Relaxed structures from a DFT study of these cases:
- the reaction Hf* + CO(g) → Hf(CO)* at a top Hf atom (originally bonded to already come out onto the surface, 6.3 Å from its site, and has 6 F) on fluorinated monoclinic HfO2(-111), with 18.3 F per nm²
- the reaction Hf(CO)* + 4 F* → Hf vacancy + HfF4(CO)(g) at a top Hf atom (originally bonded to already come out onto the surface, 6.3 Å from its site, and has 6 F) on fluorinated monoclinic HfO2(-111), with 18.3 F per nm²
- the reaction Hf* + 4 F* → Hf vacancy + HfF4(g) at a top Hf atom (originally bonded to already come out onto the surface, 6.3 Å from its site, and has 6 F) on fluorinated monoclinic HfO2(-111), with 18.3 F per nm²
- the reaction Hf* + 4 F* + CO(g) → Hf vacancy + HfF4(CO)(g) at a top Hf atom (originally bonded to already come out onto the surface, 6.3 Å from its site, and has 6 F) on fluorinated monoclinic HfO2(-111), with 18.3 F per nm²
- a top Hf atom (originally bonded to already come out onto the surface, 6.3 Å from its site, and has 6 F) carrying 1 CO on fluorinated monoclinic HfO2(-111), with 18.3 F per nm²

They can include metastable forms and reference structures, such as a clean host or a free molecule. Learned potentials proposed many of the starting structures, and made any amorphous part.

A slab (1 C, 48 F, 36 Hf and 49 O atoms), relaxed in r2SCAN+rVV10 with the first 48 atoms held:
134
Lattice="11.8704 0 0 -4.9449 11.0328 0 0 0 30" pbc="T T F"
F 9.338 1.95 6.002
F 3.736 5.632 6
F -1.868 9.308 6
F 6.496 1.331 6.55
F 0.893 5.012 6.549
F 7.156 8.689 6.55
F 2.478 2.904 6.79
F 8.741 6.584 6.793
F 3.136 10.257 6.793
F -0.059 2.375 6.91
F 6.208 6.051 6.912
F 0.603 9.726 6.913
F 7.902 3.656 7.112
F 2.297 7.333 7.113
F -3.308 11.009 7.113
F 10.588 0.273 7.436
F 4.982 3.952 7.436
F -0.624 7.63 7.437
O 4.238 0.622 7.831
Hf 9.644 2.478 7.787
O -1.368 4.301 7.831
Hf 4.039 6.155 7.787
O 4.898 7.978 7.832
Hf -1.566 9.832 7.787
Hf 6.326 0.195 8.047
Hf 0.721 3.875 8.045
Hf 6.986 7.552 8.046
Hf 3.796 2.488 8.232
Hf -1.809 6.166 8.234
Hf 4.457 9.844 8.233
F 8.348 0.873 8.5
F 2.743 4.551 8.499
F -2.862 8.229 8.502
Hf 0.484 0.349 8.714
Hf 6.749 4.027 8.713
Hf 1.143 7.705 8.713
F 1.806 2.053 8.871
O 5.873 2.157 8.941
F 8.072 5.729 8.873
O 0.267 5.835 8.941
F 2.467 9.407 8.875
O 6.533 9.512 8.942
O -0.677 2.062 9.205
O 5.588 5.74 9.205
O -0.017 9.419 9.206
O 8.494 3.226 9.455
O 2.889 6.904 9.455
O -2.716 10.583 9.456
O 3.787 2.895 10.177
O -1.813 6.575 10.174
O 4.481 10.278 10.176
O 6.598 0.196 10.466
O 0.966 3.81 10.467
O 7.286 7.562 10.508
O 0.226 0.261 10.81
O 6.486 3.932 10.806
O 0.854 7.637 10.807
Hf 5.499 1.967 11.048
Hf -0.099 5.641 11.083
Hf 6.16 9.318 11.1
Hf -0.297 2.291 11.249
O 4.89 7.766 11.236
O 4.2 0.432 11.278
O -1.388 4.069 11.336
Hf 5.965 5.983 11.298
Hf 0.367 9.669 11.317
Hf 8.53 3.492 11.529
O 4.038 5.348 11.513
Hf 2.913 7.131 11.509
Hf -2.669 10.838 11.513
O 9.628 1.687 11.576
O -1.584 9.043 11.568
Hf 8.357 0.1 11.724
Hf 2.722 3.832 11.758
Hf -2.857 7.459 11.75
O 7.997 5.535 12.042
O 2.415 9.221 11.986
O 1.739 1.836 12.106
O 1.656 5.589 12.116
O 7.209 1.887 12.298
O -3.968 9.287 12.367
O 4.518 2.918 12.618
O -1.181 6.5 12.631
O 5.135 10.218 12.648
F -0.273 2.446 13.354
O 5.878 6.117 13.392
O 0.448 10.025 13.372
O 3.429 7.48 13.531
O 8.682 3.628 13.634
O -2.277 10.975 13.649
O 2.428 3.653 13.886
O -3.237 7.302 13.884
O 3.104 11.02 13.903
F 0.797 7.491 14.002
Hf 2.158 9.059 14.076
Hf 1.455 1.659 14.2
Hf 7.668 5.364 14.153
F 0.095 4.979 14.27
O 0.209 0.054 14.445
Hf 7.708 2.042 14.471
Hf 4.524 3.253 14.521
F 6.135 8.635 14.453
F 5.599 1.319 14.577
Hf -1.115 6.766 14.593
Hf -3.509 9.316 14.561
Hf 5.172 10.608 14.629
O 6.448 3.705 14.694
F 9.745 1.535 14.933
Hf 4.729 6.889 14.996
O -1.484 8.71 15.002
Hf -0.665 10.589 15.132
F 3.329 1.779 15.334
O 3.977 5.029 15.281
F 9.394 5.485 15.433
F 3.83 9.135 15.355
Hf 1.784 5.03 15.495
F 0.931 2.899 15.709
F 6.644 6.144 15.732
F 1.106 9.536 15.742
F 2.597 6.928 15.806
F -2.65 10.646 15.983
F 0.15 6.293 16.194
F 7.585 1.773 16.348
F 7.728 8.615 16.33
F 5.681 10.284 16.572
F 5.104 7.664 16.831
F 4.683 0.235 16.858
F 2.065 4.522 17.269
Hf 6.403 8.893 18.111
F -4.24 10.313 18.455
F 7.157 7.199 18.576
F 4.747 9.27 18.974
C 6.858 8.921 20.63
O 7.074 8.95 21.729

A molecule (1 C, 4 F, 1 Hf and 1 O atoms), relaxed in r2SCAN+rVV10:
7
pbc="F F F"
Hf -0.093 0.582 -0.59
F 0.708 -0.864 -1.525
F -1.873 0.269 -0.007
F 1.03 1.429 0.687
F -0.3 1.9 -1.926
C 0.2 -1.267 1.284
O 0.327 -2.049 2.076
